Relaxed surfaces of Ta3Nb13 (Amm2)

Miller indices refer to the conventional cell with roughly a = 6.6 Å, b = 9.4 Å, c = 9.4 Å. A slab's termination, or an adsorbate's site, needn't be the most stable one. Unless it was free, the lattice is the bulk crystal's, which may come from another functional.

A (111) slab with N added as an adsorbate (NNb26Ta6), relaxed in RPBE with the first 16 atoms held:
33
Lattice="6.6648 0 0 0.0027 9.4236 0 0 0 21.9744" pbc="T T F"
Nb 5.005 0.003 6.317
Nb 0.006 2.382 6.345
Nb 3.335 2.36 6.322
Nb 1.685 4.733 6.328
Nb 4.991 4.715 6.307
Nb 6.654 7.049 6.325
Nb 3.351 7.066 6.305
Ta 1.668 9.406 6.372
Nb 3.339 0.006 8.563
Nb 6.663 0.006 8.562
Nb 1.672 2.356 8.56
Nb 5 2.355 8.56
Ta 0.001 4.712 8.557
Nb 3.34 4.711 8.556
Ta 1.672 7.073 8.559
Nb 5.002 7.074 8.56
Nb 1.672 0.005 10.891
Nb 4.995 0.012 10.914
Ta 1.672 4.728 10.948
Nb 4.997 4.732 10.909
Nb 3.346 7.074 10.93
Nb 6.661 7.072 10.922
Nb 3.335 2.367 10.958
Nb 6.663 2.368 10.958
Nb 4.989 2.429 13.109
Nb 1.671 7.016 13.128
Ta 0.059 0.023 13.211
Nb 3.263 0.011 13.241
Nb 3.387 4.813 13.204
Nb 6.617 4.813 13.204
Nb 5.009 7.009 13.2
Ta 1.669 2.563 13.263
N 1.633 0.762 14.196

A (111) slab with N added as an adsorbate (NNb26Ta6), relaxed in RPBE with the first 16 atoms held:
33
Lattice="6.6648 0 0 0.0027 9.4236 0 0 0 21.9744" pbc="T T F"
Nb 5.005 0.003 6.317
Nb 0.006 2.382 6.345
Nb 3.335 2.36 6.322
Nb 1.685 4.733 6.328
Nb 4.991 4.715 6.307
Nb 6.654 7.049 6.325
Nb 3.351 7.066 6.305
Ta 1.668 9.406 6.372
Nb 3.339 0.006 8.563
Nb 6.663 0.006 8.562
Nb 1.672 2.356 8.56
Nb 5 2.355 8.56
Ta 0.001 4.712 8.557
Nb 3.34 4.711 8.556
Ta 1.672 7.073 8.559
Nb 5.002 7.074 8.56
Nb 3.344 2.374 10.902
Nb 6.661 2.376 10.945
Ta 1.678 4.732 10.925
Nb 5.001 4.724 10.929
Nb 3.346 7.086 10.912
Nb 6.663 7.076 10.9
Nb 1.665 0.008 10.953
Nb 5.002 0.008 10.964
Nb 3.333 0.064 13.094
Ta 1.717 2.461 13.136
Nb 4.955 2.461 13.198
Nb 3.367 4.66 13.206
Nb 6.664 4.692 13.166
Nb 1.607 7.068 13.231
Nb 5.074 7.072 13.247
Ta 0.003 0.189 13.283
N 0.013 7.828 14.214

A (111) slab with N added as an adsorbate (NNb26Ta6), relaxed in RPBE with the first 16 atoms held:
33
Lattice="6.6648 0 0 0.0027 9.4236 0 0 0 21.9744" pbc="T T F"
Nb 3.336 0.001 6.318
Nb 5.001 2.362 6.308
Nb 3.353 4.718 6.308
Nb 6.655 4.717 6.31
Nb 1.675 7.05 6.34
Nb 5.004 7.068 6.314
Ta 0.007 0.001 6.355
Ta 1.673 2.38 6.364
Nb 1.672 0.004 8.561
Nb 5 0.004 8.563
Nb 3.34 2.357 8.562
Nb 6.665 2.357 8.562
Ta 1.672 4.715 8.557
Nb 5.002 4.716 8.556
Nb 3.341 7.074 8.556
Nb 6.665 7.074 8.556
Nb 4.998 2.345 10.912
Nb 1.672 2.355 10.897
Nb 3.346 4.71 10.925
Ta 6.659 4.705 10.923
Ta 1.673 7.054 10.943
Nb 4.999 7.054 10.903
Nb 0.002 9.417 10.955
Nb 3.338 9.419 10.961
Nb 1.68 4.761 13.144
Nb 5.008 9.362 13.097
Nb 3.267 2.349 13.239
Nb 0.074 2.36 13.223
Nb 4.99 4.782 13.208
Nb 6.615 6.949 13.185
Nb 3.389 6.966 13.204
Ta 1.664 9.219 13.261
N 1.666 1.58 14.197
